Relaxed point defects in Cu2Al2Si5Se6S4 (C2)

Each is one defect in a periodic cell, named by the atoms that it adds and removes. Nearby atoms may have rearranged, and its site needn't be the most stable one. Unless it was free, the lattice is the bulk crystal's, which may come from another functional.

One interstitial S atom (Al6Cu6S13Se18Si15, charge -1, atomic moments summing to 0.7 μB), loosely relaxed in r2SCAN+rVV10:
58
Lattice="0 10.4149 0 -8.0013 0 -7.9577 -8.0096 5.2074 7.9504" pbc="T T T"
Si -6.684 1.286 -6.494
Se -8.067 7.661 -5.539
Se -8.05 2.677 -5.298
S -10.635 10.395 -5.271
S -5.483 10.38 -5.281
S -10.811 5.158 -4.965
Cu -4.059 1.222 -3.982
Al -11.885 9.034 -3.959
Al -6.875 9.092 -4.03
Al -6.434 3.842 -3.931
Cu -9.284 6.438 -3.895
Cu -9.3 11.582 -3.893
S -7.858 5.151 -2.7
Se -5.3 7.831 -2.731
S -13.256 10.337 -2.689
Se -10.651 2.653 -2.529
S -8.007 10.336 -2.518
Se -5.213 2.564 -2.408
S -13.481 5.074 -2.445
Se -10.706 7.641 -2.406
Si -6.655 6.454 -1.484
Si -12.047 11.624 -1.449
Si -9.249 9.028 -1.348
Si -14.696 14.143 -1.306
Si -3.601 4.055 -1.191
Se -2.778 2.162 -0.061
Si -5.308 5.174 -0.008
Se -13.345 7.622 -0.006
Se -7.953 7.663 -0.041
Se -2.979 8.151 0.001
Si -10.662 10.36 0.002
Si -0.023 10.383 0.009
Se -13.435 12.744 -0.009
Se -7.911 12.811 -0.001
S -2.067 5.246 0.116
Si -6.694 3.797 1.338
Si -3.703 6.298 1.328
Si -12.068 8.978 1.323
Si -1.488 9.144 1.378
Si -9.301 11.676 1.425
Se -10.634 7.549 2.381
S -13.36 10.278 2.437
S -7.928 5.081 2.538
Se -5.27 12.842 2.5
Se -10.712 13.101 2.523
Se -5.264 7.709 2.635
S -8.08 10.347 2.607
Al -9.469 9.028 3.838
Cu -12.076 11.546 3.773
Cu -6.641 6.291 3.981
Cu -6.694 11.592 3.972
Al -9.165 14.244 3.952
Al -4.232 3.865 4.094
S -10.708 10.369 5.102
S -10.55 5.142 5.153
Se -7.974 7.851 5.295
Se -8.12 12.766 5.505
Si -9.355 6.41 6.424

Cu in place of one Al atom (Al5Cu7S12Se18Si15, charge -2), relaxed in r2SCAN+rVV10:
57
Lattice="0 10.4149 0 -8.0013 0 -7.9577 -8.0096 5.2074 7.9504" pbc="T T T"
Si -6.652 1.266 -6.493
Se -7.926 7.643 -5.482
Se -8.038 2.672 -5.319
S -5.44 10.418 -5.23
Cu -9.317 6.405 -3.978
Al -11.83 9.122 -3.963
Al -6.794 9.102 -3.978
Cu -9.315 11.529 -3.982
Cu -3.963 1.193 -3.898
Al -6.48 3.88 -3.949
S -7.867 5.175 -2.697
S -13.184 10.401 -2.677
Se -10.592 2.671 -2.645
S -2.717 5.143 -2.57
Se -5.253 7.862 -2.629
S -13.396 5.121 -2.532
Se -10.703 7.644 -2.472
S -8.032 10.335 -2.542
Se -5.376 2.449 -2.416
Si -6.652 6.477 -1.462
Si -11.975 11.702 -1.441
Si -3.91 3.851 -1.337
Si -9.274 9.038 -1.348
Se -2.62 2.53 -0.012
Si -5.325 5.176 0.024
Se -13.291 7.637 0.033
Se -8.028 7.637 -0.04
Se -2.618 7.622 0.044
Si -10.637 10.402 0.034
Se -13.268 12.925 -0.026
Se -7.955 12.832 0.074
Si -1.364 9.025 1.348
Si -6.761 3.867 1.407
Si -12.04 9.017 1.372
Si -3.996 6.502 1.49
Si -9.361 11.747 1.535
S -7.971 5.151 2.504
Se -10.618 7.634 2.501
S -13.302 10.314 2.533
S -2.596 10.332 2.536
Se -5.299 12.851 2.486
Se -5.381 7.904 2.649
Se -10.725 13.113 2.632
S -2.801 5.189 2.723
S -8.113 10.398 2.705
Cu -6.666 6.269 3.943
Cu -11.978 11.541 3.911
Al -4.191 3.891 3.984
Al -9.454 9.107 3.982
Cu -6.687 11.638 4.039
Cu -9.143 14.349 4.004
Se -7.943 7.843 5.325
S -10.578 15.564 5.324
Se -8.087 12.826 5.536
Si -9.399 6.445 6.458
Si -6.657 14.17 6.561
Si -7.999 15.592 7.928

Cu in place of one Al atom (Al5Cu7S12Se18Si15, charge -1, atomic moments summing to 0.8 μB), relaxed in r2SCAN+rVV10:
57
Lattice="0 10.4149 0 -8.0013 0 -7.9577 -8.0096 5.2074 7.9504" pbc="T T T"
Si -7.991 10.399 -7.949
Si -6.632 1.261 -6.47
Se -7.939 7.65 -5.473
Se -8.035 2.661 -5.315
S -5.417 10.402 -5.222
Cu -9.32 6.401 -3.969
Al -11.852 9.118 -3.981
Al -6.797 9.105 -3.973
Cu -9.327 11.528 -3.977
Cu -3.915 1.167 -3.889
Al -6.478 3.867 -3.948
S -7.864 5.163 -2.696
S -13.219 10.406 -2.692
Se -10.609 2.668 -2.63
S -2.715 5.137 -2.561
Se -5.252 7.862 -2.634
S -13.4 5.12 -2.527
Se -10.723 7.65 -2.482
S -8.039 10.338 -2.541
Se -5.351 2.418 -2.427
Si -6.656 6.479 -1.47
Si -9.28 9.033 -1.362
Si -12.001 11.696 -1.449
Si -3.911 3.839 -1.34
Se -8.037 7.634 -0.051
Se -2.624 2.531 0.003
Si -5.326 5.179 0.01
Se -13.283 7.626 0.045
Se -2.628 7.636 0.048
Si -10.65 10.392 0.021
Se -7.963 12.845 0.05
Se -13.349 12.87 -0.033
Si -6.762 3.868 1.378
Si -12.036 9.008 1.375
Si -1.38 9.032 1.363
Si -3.995 6.495 1.484
Si -9.342 11.723 1.501
S -7.956 5.185 2.489
Se -10.597 7.629 2.495
S -13.293 10.307 2.54
S -2.615 10.345 2.539
Se -5.31 12.865 2.481
Se -5.399 7.892 2.631
S -2.8 5.187 2.718
S -8.106 10.395 2.698
Se -10.687 13.081 2.655
Cu -11.976 11.533 3.916
Al -4.182 3.895 3.984
Cu -6.673 6.288 3.962
Al -9.455 9.106 3.984
Cu -6.7 11.668 4.036
Cu -9.106 14.369 3.98
Se -7.923 7.874 5.341
S -10.513 15.568 5.351
Se -8.118 12.846 5.512
Si -9.36 6.487 6.493
Si -6.663 14.203 6.577

Cu in place of one Al atom (Al5Cu7S12Se18Si15, charge +1, atomic moments summing to 0.8 μB), relaxed in r2SCAN+rVV10:
57
Lattice="0 10.4149 0 -8.0013 0 -7.9577 -8.0096 5.2074 7.9504" pbc="T T T"
Si -8.001 10.383 -7.939
Si -6.65 1.268 -6.475
Se -7.956 7.635 -5.461
Se -8.057 2.651 -5.31
S -5.435 10.391 -5.242
Cu -9.325 6.366 -3.956
Al -11.884 9.09 -4.013
Al -6.815 9.101 -3.972
Cu -9.367 11.511 -3.986
Al -6.492 3.838 -3.947
S -7.872 5.132 -2.676
S -13.269 10.386 -2.722
Se -10.641 2.641 -2.613
S -13.397 5.11 -2.556
S -2.713 5.126 -2.59
Se -5.268 7.87 -2.62
Se -10.753 7.635 -2.49
S -8.064 10.335 -2.547
S -2.563 10.354 -2.545
Se -5.337 2.364 -2.428
Si -6.669 6.473 -1.473
Si -12.049 11.665 -1.473
Si -3.897 3.818 -1.369
Si -9.293 9.016 -1.383
Se -8.057 7.616 -0.055
Se -13.446 12.798 -0.061
Se -2.595 2.553 0.003
Si -5.321 5.156 -0.021
Se -2.631 7.611 0.032
Se -13.327 7.65 0.032
Si -10.685 10.367 0.004
Se -7.992 12.84 -0.004
Si -6.739 3.797 1.318
Si -12.056 8.988 1.371
Si -1.4 9.004 1.362
Si -3.986 6.455 1.459
Si -9.361 11.725 1.453
Se -5.295 12.809 2.441
S -7.949 5.1 2.469
Se -10.592 7.598 2.465
S -2.644 10.33 2.519
Se -5.429 7.846 2.586
S -13.27 10.299 2.573
Se -10.724 13.13 2.595
S -2.804 5.163 2.718
S -8.134 10.425 2.682
Cu -6.719 6.26 3.918
Al -9.465 9.091 3.948
Cu -11.952 11.592 3.898
Al -4.183 3.855 3.965
Cu -11.921 6.344 4.039
Cu -6.71 11.692 4.019
Cu -9.22 14.473 3.971
Se -7.93 7.852 5.31
Se -8.14 12.913 5.43
Si -9.346 6.496 6.51
Si -6.663 14.225 6.56

Cu in place of one Si atom (Al6Cu7S12Se18Si14, charge +3), relaxed in r2SCAN+rVV10:
57
Lattice="0 10.4149 0 -8.0013 0 -7.9577 -8.0096 5.2074 7.9504" pbc="T T T"
Cu -8.875 0.925 -7.028
Si -6.543 1.33 -6.429
Se -7.94 7.696 -5.661
Se -8.036 2.744 -5.432
S -5.434 10.356 -5.288
Cu -9.299 6.484 -4.094
Cu -9.293 11.554 -4.113
Cu -4.019 1.239 -3.968
Al -6.442 3.98 -3.963
Cu -3.99 6.24 -3.968
Al -6.832 9.063 -4.01
Al -11.933 9.045 -3.893
S -7.902 5.223 -2.783
Se -10.504 2.675 -2.651
Se -5.279 7.829 -2.672
S -8.053 10.324 -2.612
S -13.202 10.391 -2.589
Se -5.439 2.439 -2.461
S -2.699 5.107 -2.47
Se -10.693 7.593 -2.494
Si -6.696 6.477 -1.494
Si -1.516 1.217 -1.427
Si -4.007 3.85 -1.354
Si -9.248 9.005 -1.395
Si -11.856 11.662 -1.45
Se -13.313 12.865 -0.164
Se -8.015 7.643 -0.056
Se -2.957 2.237 -0.001
Si -5.38 5.187 0.021
Se -13.226 7.527 -0.006
Se -2.815 7.86 0.005
Si -10.566 10.34 0.037
Se -7.925 12.774 0.07
Si -12.012 8.971 1.346
Si -6.757 3.799 1.395
Si -1.507 9.067 1.413
Si -4.051 6.547 1.455
Si -9.248 11.642 1.55
S -8.025 5.115 2.533
S -2.722 5.231 2.536
Se -10.563 7.627 2.511
S -13.264 10.322 2.462
S -2.734 10.348 2.597
Se -5.299 12.864 2.568
Se -10.758 13.013 2.599
Se -5.473 7.87 2.671
S -8.03 10.449 2.915
Al -3.991 3.95 3.902
Al -9.276 14.307 3.946
Cu -6.736 6.27 3.989
Al -9.452 9.068 4.066
Cu -6.687 11.856 4.269
S -5.392 5.051 5.332
S -10.665 15.525 5.293
Se -7.984 7.744 5.503
Se -8.33 12.929 5.714
Si -6.221 13.611 5.886

Cu in place of one Si atom (Al6Cu7S12Se18Si14, charge +2, atomic moments summing to 0.6 μB), relaxed in r2SCAN+rVV10:
57
Lattice="0 10.4149 0 -8.0013 0 -7.9577 -8.0096 5.2074 7.9504" pbc="T T T"
Cu -8.096 10.382 -7.842
Se -8.014 7.803 -5.741
Se -8.018 2.632 -5.46
S -5.384 10.367 -5.244
Al -6.524 3.895 -4.074
Cu -9.307 6.538 -4.135
Cu -4.034 1.279 -3.967
Cu -3.985 6.243 -3.956
Al -11.926 9.133 -3.952
Al -6.845 9.101 -4.048
Cu -9.276 11.571 -4.005
S -7.925 5.228 -2.879
Se -5.334 7.812 -2.699
S -2.732 10.347 -2.659
Se -10.481 2.729 -2.61
S -13.377 5.098 -2.602
S -8.03 10.324 -2.571
S -13.179 10.441 -2.565
Se -5.488 2.458 -2.474
Se -10.708 7.657 -2.546
S -2.742 5.115 -2.429
Si -6.738 6.437 -1.539
Si -9.249 9.006 -1.392
Si -11.822 11.698 -1.421
Si -1.55 1.14 -1.328
Si -4.023 3.793 -1.321
Se -8.075 7.565 -0.076
Se -13.284 12.906 -0.126
Si -5.426 5.166 0.007
Se -13.137 7.54 0.018
Se -2.978 7.885 -0.001
Se -2.896 2.341 0.05
Si -10.545 10.345 0.065
Se -7.899 12.753 0.121
Si -1.655 9.145 1.332
Si -6.773 3.817 1.432
Si -14.565 6.426 1.413
Si -12.003 8.993 1.366
Si -4.144 6.552 1.461
Si -9.239 11.641 1.597
S -2.757 5.275 2.524
S -13.255 10.331 2.478
S -8.037 5.127 2.581
Se -10.537 7.678 2.557
S -2.72 10.452 2.61
Se -5.321 12.897 2.633
Se -10.747 13.019 2.628
Se -5.519 7.898 2.704
S -8.042 10.482 3.006
Al -3.974 3.985 3.926
Cu -6.763 6.303 4.04
Al -9.317 14.348 3.997
Al -9.456 9.08 4.16
Cu -6.705 11.9 4.345
Se -8.019 7.712 5.571
Se -8.333 13.023 5.806
Si -6.196 13.664 5.933

Cu in place of one Se atom (Al6Cu7S12Se17Si15, charge -3), relaxed in r2SCAN+rVV10:
57
Lattice="0 10.4149 0 -8.0013 0 -7.9577 -8.0096 5.2074 7.9504" pbc="T T T"
Si -6.578 1.204 -6.542
Se -7.948 7.629 -5.488
Se -8.006 2.639 -5.416
S -5.408 10.384 -5.215
Al -11.821 9.128 -4.092
Al -6.487 3.846 -3.968
Cu -9.365 6.342 -4.05
Al -6.839 9.119 -4.019
Cu -9.296 11.534 -4.017
Cu -3.984 1.179 -3.881
Cu -4.031 6.33 -3.94
S -13.179 10.374 -2.776
Se -10.615 2.679 -2.7
S -7.915 5.142 -2.74
S -13.356 5.093 -2.595
Se -10.739 7.644 -2.579
Se -5.349 7.877 -2.605
S -8.044 10.356 -2.557
S -2.771 5.183 -2.471
Se -5.393 2.451 -2.404
Si -6.77 6.483 -1.475
Si -11.944 11.631 -1.529
Si -9.35 9.062 -1.431
Si -14.565 14.196 -1.384
Si -1.4 1.162 -1.247
Si -3.971 3.878 -1.161
Se -8.167 7.64 -0.095
Se -13.318 12.77 -0.108
Cu -2.812 2.367 -0.049
Si -5.454 5.255 -0.011
Si -10.661 10.373 0.01
Si -15.884 15.535 -0.011
Se -13.195 7.632 0.081
Se -2.653 7.721 0.062
Se -8.058 12.764 0.111
Si -6.759 3.864 1.281
Si -1.302 9.065 1.293
Si -4.067 6.48 1.385
Si -11.99 9.069 1.394
Si -9.393 11.574 1.513
Se -5.244 12.845 2.316
S -2.563 10.38 2.473
S -7.938 5.111 2.586
S -2.814 5.171 2.593
Se -10.617 7.671 2.577
Se -5.418 7.872 2.617
S -13.292 10.331 2.559
Se -10.732 13.052 2.646
S -8.157 10.331 2.767
Al -4.166 3.885 3.859
Cu -6.604 11.611 3.869
Cu -6.699 6.354 4.028
Al -9.182 14.283 3.988
Al -9.523 9.107 4.138
S -10.531 15.512 5.283
Se -7.991 12.804 5.444
Se -8.002 7.821 5.463

Cu in place of one S atom (Al6Cu7S11Se18Si15, charge +1), loosely relaxed in r2SCAN+rVV10:
57
Lattice="0 10.4149 0 -8.0013 0 -7.9577 -8.0096 5.2074 7.9504" pbc="T T T"
Si -6.68 1.258 -6.49
Si -9.353 8.988 -6.544
Se -7.9 7.706 -5.347
S -5.43 10.369 -5.321
S -10.484 10.305 -5.243
Se -8.129 2.439 -5.109
Al -6.58 3.878 -3.951
Cu -4.089 6.374 -4.018
Cu -9.348 6.42 -3.937
Al -11.863 9.053 -3.932
Al -6.919 9.378 -3.908
Cu -9.011 11.025 -3.574
Se -5.288 8.017 -2.676
Se -10.603 12.886 -2.678
S -2.849 5.048 -2.618
S -13.359 5.051 -2.59
S -7.86 5.221 -2.622
Se -5.425 2.312 -2.515
Se -10.601 7.757 -2.389
Cu -7.42 11.159 -1.817
Si -9.168 9.408 -1.571
Si -6.641 6.622 -1.479
Si -12.096 11.635 -1.47
Si -3.991 3.755 -1.337
Se -7.845 8.084 -0.161
Se -2.699 2.397 -0.037
Si -5.347 5.205 -0.019
Se -13.469 7.709 -0.002
Si -10.728 10.381 -0.023
Si -0.013 10.363 -0.007
Se -13.42 12.823 -0.044
Se -8.071 12.807 -0.015
Se -2.604 7.627 0.083
Si -6.707 3.787 1.318
Si -12.099 8.968 1.323
Si -3.962 6.439 1.495
Si -9.425 11.65 1.482
Se -10.616 7.579 2.368
Se -5.289 12.779 2.4
S -7.981 5.083 2.457
S -13.341 10.274 2.535
Se -5.378 7.837 2.628
Se -10.783 13.102 2.585
S -2.749 5.151 2.729
S -8.186 10.378 2.688
Al -4.123 3.798 3.931
Cu -6.67 6.231 3.929
Cu -11.973 6.371 3.895
Al -9.546 9.033 3.927
Cu -6.692 11.596 3.944
Al -9.194 14.281 3.95
S -5.292 10.332 5.248
S -10.578 15.546 5.233
Se -7.976 7.806 5.264
Se -8.084 12.818 5.457
Si -9.372 6.436 6.456
Si -6.637 14.207 6.564

Cu in place of one S atom (Al6Cu7S11Se18Si15, charge -1), loosely relaxed in r2SCAN+rVV10:
57
Lattice="0 10.4149 0 -8.0013 0 -7.9577 -8.0096 5.2074 7.9504" pbc="T T T"
Si -6.649 1.328 -6.575
Si -9.329 8.987 -6.59
Se -8.087 2.747 -5.467
Se -7.874 7.76 -5.377
S -10.515 10.336 -5.398
S -5.361 5.176 -5.288
Cu -4.086 1.162 -4.008
Al -6.615 3.877 -3.952
Cu -9.314 6.448 -3.964
Cu -8.958 11.372 -4.049
Cu -4.143 6.492 -3.856
Al -11.724 9.071 -3.944
Al -7.096 9.63 -3.946
S -13.185 10.346 -2.74
Se -10.504 12.89 -2.726
S -13.315 5.054 -2.588
S -2.779 5.143 -2.571
S -7.93 5.154 -2.638
Se -5.518 8.084 -2.571
Se -5.467 2.37 -2.469
Se -10.597 7.721 -2.386
Cu -7.89 10.793 -1.974
Si -11.96 11.607 -1.483
Si -3.97 3.785 -1.4
Si -6.736 6.523 -1.423
Si -14.573 14.2 -1.387
Si -9.115 9.093 -1.133
Se -2.699 2.386 -0.097
Se -13.311 12.815 -0.072
Si -5.326 5.171 -0.037
Se -2.592 7.604 0.046
Se -13.361 7.782 -0.021
Se -8.017 12.719 -0.002
Se -8.17 7.372 0.124
Si -10.728 10.312 0.084
Si -6.685 3.744 1.302
Si -12.176 9.091 1.432
Si -3.961 6.44 1.47
Si -9.407 11.642 1.502
Se -5.238 12.771 2.41
S -7.914 5.017 2.528
Se -10.71 7.67 2.492
S -13.454 15.608 2.526
Se -5.313 7.862 2.646
Se -10.771 13.088 2.642
S -2.736 5.165 2.709
S -8.145 10.379 2.713
Al -4.07 3.796 3.939
Cu -6.614 6.256 3.932
Al -9.531 9.099 3.968
Cu -6.635 11.593 3.955
Al -9.174 14.244 3.979
S -10.572 15.55 5.195
Se -7.957 7.815 5.254
Se -8.031 12.801 5.487
Si -9.358 6.424 6.422
Si -7.989 15.577 7.903

Cu in place of one S atom (Al6Cu7S11Se18Si15, charge -3), loosely relaxed in r2SCAN+rVV10:
57
Lattice="0 10.4149 0 -8.0013 0 -7.9577 -8.0096 5.2074 7.9504" pbc="T T T"
Si -8.002 10.415 -7.857
Si -9.225 8.942 -6.434
Si -6.582 1.122 -6.345
S -10.566 10.281 -5.388
Se -7.836 7.56 -5.26
Se -7.994 2.529 -5.206
S -5.279 5.166 -5.19
S -5.481 10.234 -5.093
Al -11.908 9.073 -4.036
Cu -9.317 6.214 -3.944
Cu -3.973 6.617 -3.882
Cu -9.307 11.413 -3.861
Al -6.462 3.749 -3.837
Al -6.555 8.685 -3.471
S -7.991 4.861 -2.624
S -2.658 5.205 -2.601
Se -10.824 7.574 -2.55
Se -10.691 13.027 -2.637
Se -5.035 2.291 -2.542
S -8.055 10.15 -2.449
Se -4.501 8.433 -2.301
Cu -2.875 10.134 -2.294
Si -6.834 6.617 -1.786
Si -12.127 11.646 -1.512
Si -3.865 3.889 -1.372
Si -1.562 1.199 -1.266
Si -9.403 8.914 -1.339
Si -5.406 5.298 -0.215
Se -13.616 12.768 -0.178
Se -8.261 7.426 -0.08
Se -7.884 12.734 -0.061
Si -10.761 10.359 -0.026
Se -2.44 2.883 0.109
Se -2.386 7.503 0.163
Se -13.363 7.679 0.165
Si -6.708 3.847 1.203
Si -4.021 6.467 1.391
Si -9.315 11.642 1.372
Si -12.119 9.102 1.456
Se -10.784 13.047 2.328
S -7.932 5.156 2.353
Se -10.579 7.731 2.43
Se -5.335 12.847 2.412
Se -5.44 7.9 2.508
S -2.896 5.17 2.716
S -8.12 10.385 2.675
Cu -11.566 5.962 3.623
Al -9.652 14.756 3.675
Cu -6.718 6.316 3.879
Al -4.243 3.859 3.954
Al -9.44 9.088 4.017
Cu -6.831 11.769 3.969
S -5.316 10.401 5.14
Se -8.335 13.16 5.246
S -5.451 5.124 5.376
Se -8.031 7.714 5.351
Si -6.809 14.28 6.496

Cu in place of one S atom (Al6Cu7S11Se18Si15, charge -2, atomic moments summing to 0.5 μB), relaxed in r2SCAN+rVV10:
57
Lattice="0 10.4149 0 -8.0013 0 -7.9577 -8.0096 5.2074 7.9504" pbc="T T T"
Si -8.006 10.401 -7.877
Si -6.605 1.147 -6.368
Si -9.238 8.957 -6.435
S -10.569 10.29 -5.38
Se -7.847 7.56 -5.279
Se -8.023 2.56 -5.248
S -5.489 10.247 -5.127
Al -11.901 9.074 -4.021
Al -6.494 3.775 -3.878
Cu -9.338 6.237 -3.946
Cu -9.303 11.435 -3.871
Al -6.587 8.741 -3.53
S -7.98 4.909 -2.638
S -2.662 5.179 -2.575
Se -10.688 13.024 -2.626
Se -5.115 2.306 -2.55
Se -10.809 7.588 -2.528
S -8.04 10.187 -2.456
Se -4.489 8.402 -2.443
Cu -2.837 10.048 -2.24
Si -6.816 6.642 -1.782
Si -12.129 11.642 -1.503
Si -3.91 3.87 -1.379
Si -1.499 1.214 -1.341
Si -9.375 8.936 -1.34
Si -5.418 5.308 -0.198
Se -13.616 12.756 -0.16
Se -8.213 7.47 -0.074
Se -7.9 12.776 -0.056
Si -10.744 10.357 -0.018
Se -2.55 2.741 0.075
Se -2.417 7.546 0.153
Se -13.321 7.639 0.16
Si -6.74 3.878 1.231
Si -4.027 6.471 1.398
Si -9.309 11.66 1.369
Si -12.08 9.049 1.46
Se -10.785 13.073 2.33
S -7.979 5.185 2.397
Se -5.358 12.877 2.424
Se -10.556 7.666 2.477
Se -5.435 7.896 2.529
S -2.879 5.165 2.694
S -13.267 10.345 2.718
S -8.129 10.388 2.67
Al -9.595 14.656 3.732
Cu -11.664 6.033 3.785
Cu -6.709 6.319 3.899
Al -4.228 3.868 3.958
Al -9.437 9.092 4.02
Cu -11.926 11.741 4.008
Cu -6.81 11.737 3.967
S -5.317 10.391 5.154
Se -8.317 13.117 5.272
S -5.441 5.129 5.385
Se -7.991 7.756 5.368
Si -6.779 14.27 6.503

Al in place of one Cu atom (Al7Cu5S12Se18Si15, charge +2), loosely relaxed in r2SCAN+rVV10:
57
Lattice="0 10.4149 0 -8.0013 0 -7.9577 -8.0096 5.2074 7.9504" pbc="T T T"
Si -9.356 8.972 -6.612
Si -6.636 1.214 -6.515
Se -7.96 7.565 -5.5
Se -8.065 2.661 -5.31
S -10.636 10.294 -5.338
S -5.438 10.382 -5.258
Cu -4.026 6.275 -3.958
Cu -9.351 6.381 -3.963
Al -6.773 9.019 -4.047
Al -9.353 11.576 -3.968
Cu -3.995 1.191 -3.944
Al -6.473 3.907 -3.87
Al -11.936 9.007 -3.884
S -7.914 5.161 -2.657
S -13.273 10.364 -2.671
Se -10.646 2.649 -2.624
Se -5.283 7.863 -2.612
S -8.075 10.299 -2.587
S -13.376 5.112 -2.53
S -2.731 5.103 -2.516
Se -5.398 2.385 -2.419
Se -10.747 7.563 -2.422
Si -6.683 6.467 -1.45
Si -12.071 11.614 -1.411
Si -3.948 3.794 -1.327
Si -9.359 8.979 -1.313
Se -2.693 2.4 -0.015
Si -5.351 5.158 0.023
Se -13.393 7.687 0.036
Se -7.988 7.714 -0.032
Se -2.717 7.721 0.046
Se -8.02 12.828 0.043
Se -13.325 12.893 -0.026
Si -10.701 10.367 0.054
Si -6.764 3.793 1.365
Si -12.092 8.987 1.407
Si -4.02 6.485 1.48
Si -9.346 11.679 1.507
S -7.982 5.101 2.55
Se -10.637 7.6 2.471
Se -5.312 12.806 2.459
Se -5.435 7.874 2.632
S -13.342 10.311 2.556
S -2.8 5.175 2.685
S -8.139 10.354 2.699
Se -10.759 13.055 2.654
Al -4.234 3.917 3.902
Cu -6.677 6.277 3.978
Al -9.516 9.077 3.982
Cu -6.708 11.6 3.98
Al -9.201 14.28 4.004
Se -7.962 7.837 5.325
S -10.586 15.548 5.283
Se -8.078 12.803 5.517
Si -9.373 6.458 6.475
Si -6.631 14.205 6.576
Si -8.017 15.576 7.939

Al in place of one Cu atom (Al7Cu5S12Se18Si15, charge -2), loosely relaxed in r2SCAN+rVV10:
57
Lattice="0 10.4149 0 -8.0013 0 -7.9577 -8.0096 5.2074 7.9504" pbc="T T T"
Si -9.345 9.003 -6.611
Si -6.651 1.275 -6.529
Se -7.974 7.609 -5.431
Se -8.035 2.562 -5.304
S -5.433 10.357 -5.321
Al -6.557 3.891 -3.989
Al -6.797 9.101 -4.024
Cu -9.384 6.398 -3.941
Al -11.977 3.613 -3.684
Al -11.931 9.21 -3.677
Al -10.165 11.255 -3.301
Se -9.901 3.093 -2.696
S -7.755 5.322 -2.673
S -2.731 5.114 -2.58
Se -5.201 7.986 -2.613
S -8.119 10.309 -2.589
Se -5.397 2.444 -2.479
S -13.337 5.003 -2.504
Se -10.751 7.534 -2.379
Si -12.322 11.61 -1.883
Si -3.953 3.825 -1.359
Si -6.572 6.58 -1.413
Si -9.387 9.022 -1.329
Si -14.654 14.172 -1.331
Si -10.828 10.521 -0.171
Se -2.713 2.417 -0.048
Se -13.309 7.633 0.001
Se -7.934 7.777 -0.016
Se -13.597 12.729 -0.027
Si -5.287 5.192 0.063
Se -2.6 7.568 0.087
Se -7.863 12.8 0.077
Si -12.083 9.089 1.292
Si -6.626 3.753 1.438
Si -9.412 11.694 1.376
Si -3.954 6.447 1.585
Se -10.664 7.646 2.399
S -7.894 5.095 2.543
S -13.313 10.343 2.546
Se -10.77 13.135 2.536
S -2.626 10.257 2.56
S -8.223 10.391 2.636
Se -5.224 12.762 2.599
Se -5.323 7.869 2.715
S -2.82 5.103 2.786
Cu -12.042 6.422 3.929
Al -9.528 9.066 3.922
Cu -12.009 11.589 3.945
Al -9.201 14.296 3.931
Cu -6.572 6.242 3.997
Cu -6.712 11.473 3.991
S -10.608 15.561 5.201
Se -8.01 7.765 5.263
S -5.712 10.002 5.431
Se -8.116 12.847 5.434
Si -9.405 6.426 6.458
Si -8.009 15.585 7.911

Al in place of one Cu atom (Al7Cu5S12Se18Si15, charge -4), loosely relaxed in r2SCAN+rVV10:
57
Lattice="0 10.4149 0 -8.0013 0 -7.9577 -8.0096 5.2074 7.9504" pbc="T T T"
Si -7.929 0.053 -7.884
Si -9.282 9.068 -6.601
Si -6.628 1.284 -6.442
S -10.532 10.353 -5.404
Se -7.891 7.683 -5.255
Se -7.909 2.667 -5.217
S -5.415 10.37 -5.219
Al -9.471 6.385 -3.961
Cu -3.995 1.241 -3.944
Cu -9.263 11.518 -3.932
Al -6.582 4.26 -3.691
Al -6.665 9.168 -3.749
S -8.684 4.68 -2.926
Se -10.78 12.913 -2.584
Se -5.387 2.523 -2.462
S -13.426 5.146 -2.534
S -2.644 5.135 -2.504
Se -10.812 7.724 -2.531
Se -4.954 8.07 -2.516
S -8.07 10.303 -2.429
Si -6.169 6.151 -1.969
Si -12.16 11.528 -1.4
Si -3.901 3.826 -1.299
Si -9.173 8.881 -1.157
Se -7.822 7.133 -0.557
Se -13.537 12.812 -0.096
Se -2.631 2.418 -0.035
Si -5.3 5.17 -0.047
Si -10.738 10.352 -0.047
Se -7.966 12.837 0.029
Se -13.267 7.666 0.107
Se -2.536 7.508 0.232
Si -6.706 3.868 1.261
Si -4.156 6.45 1.408
Si -12.04 9.109 1.387
Si -9.404 11.672 1.356
S -7.936 5.151 2.495
Se -10.603 7.667 2.471
Se -5.484 7.928 2.524
Se -5.323 12.859 2.458
Se -10.723 13.126 2.534
S -13.256 10.395 2.607
S -2.966 5.191 2.718
S -8.188 10.409 2.652
Al -3.914 9.152 3.86
Al -9.179 14.338 3.906
Al -4.246 3.825 4.047
Cu -6.677 6.331 3.953
Al -9.491 9.112 3.972
Cu -11.886 11.571 3.989
Cu -6.746 11.627 3.95
S -10.487 5.222 5.237
S -5.331 10.297 5.193
Se -7.923 7.89 5.342
Se -8.122 12.889 5.455
Si -9.271 6.461 6.529
Si -6.718 14.297 6.615
